Relaxed crystal structures

TiO(NO3)2 (P-3), relaxed in r2SCAN+rVV10:
{"group": "P-3", "cell": {"a": 5.71, "c": 3.663}, "sites": [["Ti", "1a", 0, 0, 0], ["N", "2d", "1/3", "2/3", 0.177], ["O", "1b", 0, 0, 0.5], ["O", "6g", 0.1376, 0.4307, 0.1867]]}

TiO(NO3)2 (C2/c), relaxed in r2SCAN+rVV10:
{"group": "C2/c", "cell": {"a": 12.453, "b": 7.765, "c": 5.503, "beta": 90.67}, "sites": [["Ti", "4e", 0, 0.1481, 0.25], ["N", "8f", 0.1563, 0.3411, 0.1607], ["O", "4a", 0, 0, 0], ["O", "8f", 0.0699, 0.3501, 0.0343], ["O", "8f", 0.1485, 0.2322, 0.3399], ["O", "8f", 0.2361, 0.4199, 0.1206]]}

TiO(NO3)2 (C2), relaxed in r2SCAN+rVV10:
{"group": "C2", "cell": {"a": 15.245, "b": 3.721, "c": 9.812, "beta": 120.3}, "sites": [["Ti", "4c", 0.1353, 0.03, 0.1248], ["O", "4c", 0.1265, 0.492, 0.1192], ["O", "4c", 0.0107, -0.0103, -0.1148], ["O", "4c", 0.1629, -0.002, -0.0657], ["N", "4c", 0.0702, -0.0112, -0.1754], ["O", "4c", 0.0401, -0.0209, -0.3126], ["O", "4c", 0.2907, -0.0033, 0.2426], ["O", "4c", 0.2107, -0.0127, 0.3692], ["N", "4c", 0.2985, -0.0177, 0.3803], ["O", "4c", 0.3773, -0.0323, 0.5006]]}

TiO(NO3)2 (I-4), relaxed in r2SCAN+rVV10:
{"group": "I-4", "cell": {"a": 12.956, "c": 7.414}, "sites": [["Ti", "8g", 0.1838, 0.056, 0.0379], ["O", "8g", 0.0702, 0.1343, 0.017], ["O", "8g", 0.3193, -0.0129, 0.1586], ["O", "8g", 0.2034, 0.0701, 0.3064], ["N", "8g", 0.2925, 0.021, 0.3129], ["O", "8g", 0.3401, 0.0112, 0.4483], ["O", "8g", 0.2872, 0.187, 0.0204], ["O", "8g", 0.2585, 0.0795, -0.1937], ["N", "8g", 0.3084, 0.1626, -0.142], ["O", "8g", 0.3656, 0.2078, -0.2386]]}

TiO(NO3)2 (Pnma), relaxed in r2SCAN+rVV10:
{"group": "Pnma", "cell": {"a": 7.744, "b": 3.744, "c": 16.026}, "sites": [["Ti", "4c", 0.1578, 0.25, -0.0107], ["O", "4c", -0.1086, 0.25, 0.0073], ["O", "4c", 0.3479, 0.25, -0.0983], ["O", "4c", 0.3903, 0.25, 0.0482], ["O", "4c", 0.0869, 0.25, -0.1393], ["O", "4c", 0.1631, 0.25, 0.1226], ["N", "4c", 0.2447, 0.25, -0.1626], ["N", "4c", 0.3281, 0.25, 0.1238], ["O", "4c", 0.2951, 0.25, -0.2324], ["O", "4c", 0.4161, 0.25, 0.1844]]}

TiO(NO3)2 (I-4), relaxed in r2SCAN+rVV10:
{"group": "I-4", "cell": {"a": 12.126, "c": 7.087}, "sites": [["Ti", "8g", 0.1015, 0.0808, 0.1335], ["O", "8g", 0.0836, 0.0575, -0.1318], ["O", "8g", 0.0807, 0.2238, 0.2851], ["O", "8g", 0.21, 0.2101, 0.0823], ["N", "8g", 0.1609, 0.2741, 0.2028], ["O", "8g", 0.186, 0.3669, 0.2308], ["O", "8g", 0.257, -0.0045, 0.0879], ["O", "8g", 0.1938, 0.037, 0.3605], ["N", "8g", 0.2718, -0.0125, 0.266], ["O", "8g", 0.3474, -0.0578, 0.339]]}

N2O5 (P63/mmc), relaxed in r2SCAN+rVV10:
{"group": "P6_3/mmc", "cell": {"a": 6.278, "c": 5.912}, "sites": [["N", "2b", 0, 0, 0.25], ["N", "2c", "1/3", "2/3", 0.25], ["O", "6h", 0.1147, 0.2294, 0.25], ["O", "4f", "1/3", "2/3", 0.0613]]}

TiO(NO3)2 (C2/m), relaxed in r2SCAN+rVV10:
{"group": "C2/m", "cell": {"a": 16.943, "b": 3.733, "c": 7.813, "beta": 93.47}, "sites": [["Ti", "4i", 0.2617, 0, -0.1548], ["O", "4i", 0.2419, 0, 0.1065], ["O", "4i", 0.3474, 0, -0.3273], ["O", "4i", 0.207, 0, -0.3942], ["O", "4i", 0.3819, 0, -0.0611], ["O", "4i", 0.1362, 0, -0.1786], ["N", "4i", 0.4067, 0, -0.2123], ["N", "4i", 0.1353, 0, -0.3423], ["O", "4i", 0.4739, 0, -0.2463], ["O", "4i", 0.0777, 0, -0.4364]]}

TiO(NO3)2 (P21/c), relaxed in r2SCAN+rVV10:
{"group": "P2_1/c", "cell": {"a": 7.407, "b": 5.536, "c": 14.825, "beta": 120.64}, "sites": [["Ti", "4e", -0.0028, 0.2729, 0.3247], ["O", "4e", -0.041, 0.5309, 0.2431], ["O", "4e", 0.1597, 0.0742, 0.4703], ["O", "4e", -0.1663, 0.4429, 0.3921], ["O", "4e", 0.2748, 0.3991, 0.4388], ["O", "4e", -0.2755, 0.1231, 0.2978], ["N", "4e", 0.3144, 0.2201, 0.5036], ["N", "4e", -0.3131, 0.2854, 0.35], ["O", "4e", 0.4774, 0.1979, 0.5832], ["O", "4e", -0.4663, 0.2843, 0.3563]]}

TiO(NO3)2 (P-421c), relaxed in r2SCAN+rVV10:
{"group": "P-42_1c", "cell": {"a": 13.046, "c": 5.521}, "sites": [["Ti", "8e", 0.1641, 0.2166, 0.205], ["N", "8e", 0.0162, 0.3386, 0.275], ["N", "8e", 0.0218, 0.8324, 0.8231], ["O", "8e", 0.0204, 0.246, 0.3573], ["O", "8e", 0.0522, 0.6041, 0.3117], ["O", "8e", 0.0706, 0.1634, 0.8594], ["O", "8e", 0.0693, 0.9004, 0.7051], ["O", "8e", 0.0777, 0.761, 0.9036], ["O", "8e", 0.0961, 0.3592, 0.1462], ["O", "8e", 0.2304, 0.2445, 0.4636]]}
